Relaxed surfaces of Ni2Ga2Si (P-3m1)

Miller indices refer to the conventional cell with roughly a = 4.0 Å, c = 5.0 Å. A slab's termination, or an adsorbate's site, needn't be the most stable one. Unless it was free, the lattice is the bulk crystal's, which may come from another functional.

A (11-20) slab (10 Ga, 10 Ni and 5 Si atoms), relaxed in r2SCAN:
25
Lattice="4.8881 0 0 0 6.7897 0 0 0 21.8201" pbc="T T F"
Ga 3.145 1.093 6.844
Ga 1.743 5.697 6.844
Si 0 3.395 7.01
Ni 0.653 1.177 7.052
Ni 4.235 5.613 7.052
Si 0 0 8.927
Ga 1.788 2.254 8.874
Ga 3.1 4.536 8.874
Ni 4.211 2.279 9.021
Ni 0.677 4.511 9.021
Ni 0.662 1.115 10.91
Ga 3.09 1.134 10.91
Si 0 3.395 10.91
Ga 1.798 5.656 10.91
Ni 4.226 5.674 10.91
Ni 4.211 2.279 12.799
Ni 0.677 4.511 12.799
Si 0 0 12.893
Ga 1.788 2.254 12.946
Ga 3.1 4.536 12.946
Ni 0.653 1.177 14.768
Si 0 3.395 14.81
Ni 4.235 5.613 14.768
Ga 3.145 1.093 14.976
Ga 1.743 5.697 14.976

A (11-20) slab with CO added as an adsorbate (1 C, 20 Ga, 20 Ni, 1 O and 10 Si atoms), relaxed in r2SCAN with the first 30 atoms held:
52
Lattice="4.8881 6.7897 0 -4.8881 6.7897 0 0 0 21.8201" pbc="T T F"
Ga -3.145 5.697 5.594
Ga 1.743 5.697 5.594
Ga -1.743 7.883 5.594
Ga 3.145 7.883 5.594
Ni 0.653 1.177 5.802
Si 0 3.395 5.76
Ni -0.653 5.613 5.802
Ni 0.653 7.966 5.802
Si 0 10.185 5.76
Ni -0.653 12.403 5.802
Ga -1.788 4.536 7.624
Ga 3.1 4.536 7.624
Ga -3.1 9.043 7.624
Ga 1.788 9.043 7.624
Si 0 0 7.677
Si 0 6.79 7.677
Ni -0.677 2.279 7.771
Ni 0.677 4.511 7.771
Ni -0.677 9.068 7.771
Ni 0.677 11.301 7.771
Ni 0.662 1.115 9.66
Si 0 3.395 9.66
Ga -3.09 5.656 9.66
Ni -0.662 5.674 9.66
Ga 1.798 5.656 9.66
Ga -1.798 7.924 9.66
Ni 0.662 7.905 9.66
Ga 3.09 7.924 9.66
Si 0 10.185 9.66
Ni -0.662 12.464 9.66
Ni -0.686 2.281 11.544
Ni -0.676 9.068 11.535
Ni 0.695 4.504 11.564
Si -0.012 6.789 11.622
Ga 1.775 9.038 11.634
Ni 0.647 11.333 11.624
Ga -1.769 4.509 11.652
Ga 3.115 4.558 11.706
Si -4.881 6.798 11.65
Ga -3.093 9.046 11.681
Ni 0.66 1.182 13.491
Ni -0.659 5.615 13.503
Ni 0.679 7.942 13.5
Si 0.043 10.101 13.518
Si -0.017 3.395 13.569
Ga -3.086 5.731 13.593
Ga 1.726 5.73 13.63
Ga 3.137 7.984 13.68
Ga -1.728 7.91 13.769
Ni -0.616 12.325 13.757
C -0.73 12.28 15.514
O -0.804 12.24 16.654

A (11-20) slab with CO added as an adsorbate (1 C, 20 Ga, 20 Ni, 1 O and 10 Si atoms), relaxed in r2SCAN with the first 30 atoms held:
52
Lattice="4.8881 6.7897 0 -4.8881 6.7897 0 0 0 21.8201" pbc="T T F"
Ga -3.145 5.697 5.594
Ga 1.743 5.697 5.594
Ga -1.743 7.883 5.594
Ga 3.145 7.883 5.594
Ni 0.653 1.177 5.802
Si 0 3.395 5.76
Ni -0.653 5.613 5.802
Ni 0.653 7.966 5.802
Si 0 10.185 5.76
Ni -0.653 12.403 5.802
Ga -1.788 4.536 7.624
Ga 3.1 4.536 7.624
Ga -3.1 9.043 7.624
Ga 1.788 9.043 7.624
Si 0 0 7.677
Si 0 6.79 7.677
Ni -0.677 2.279 7.771
Ni 0.677 4.511 7.771
Ni -0.677 9.068 7.771
Ni 0.677 11.301 7.771
Ni 0.662 1.115 9.66
Si 0 3.395 9.66
Ga -3.09 5.656 9.66
Ni -0.662 5.674 9.66
Ga 1.798 5.656 9.66
Ga -1.798 7.924 9.66
Ni 0.662 7.905 9.66
Ga 3.09 7.924 9.66
Si 0 10.185 9.66
Ni -0.662 12.464 9.66
Ni -0.674 2.258 11.57
Ga -1.732 4.505 11.577
Ni 0.704 4.499 11.581
Si -4.887 6.788 11.634
Si -0.002 6.79 11.626
Ni -0.704 9.082 11.581
Ga 1.733 9.078 11.579
Ni 0.678 11.321 11.565
Ga 3.116 4.563 11.736
Ga -3.114 9.019 11.729
Ni -0.625 5.598 13.506
Ni 0.622 7.978 13.504
Ni 0.52 1.15 13.643
Si 0.021 3.411 13.589
Si -0.014 10.172 13.588
Ni -0.518 12.44 13.639
Ga -2.999 5.358 13.674
Ga 1.794 5.784 13.741
Ga -1.799 7.789 13.728
Ga 3.004 8.183 13.651
C -4.862 6.808 15.094
O -4.865 6.783 16.259
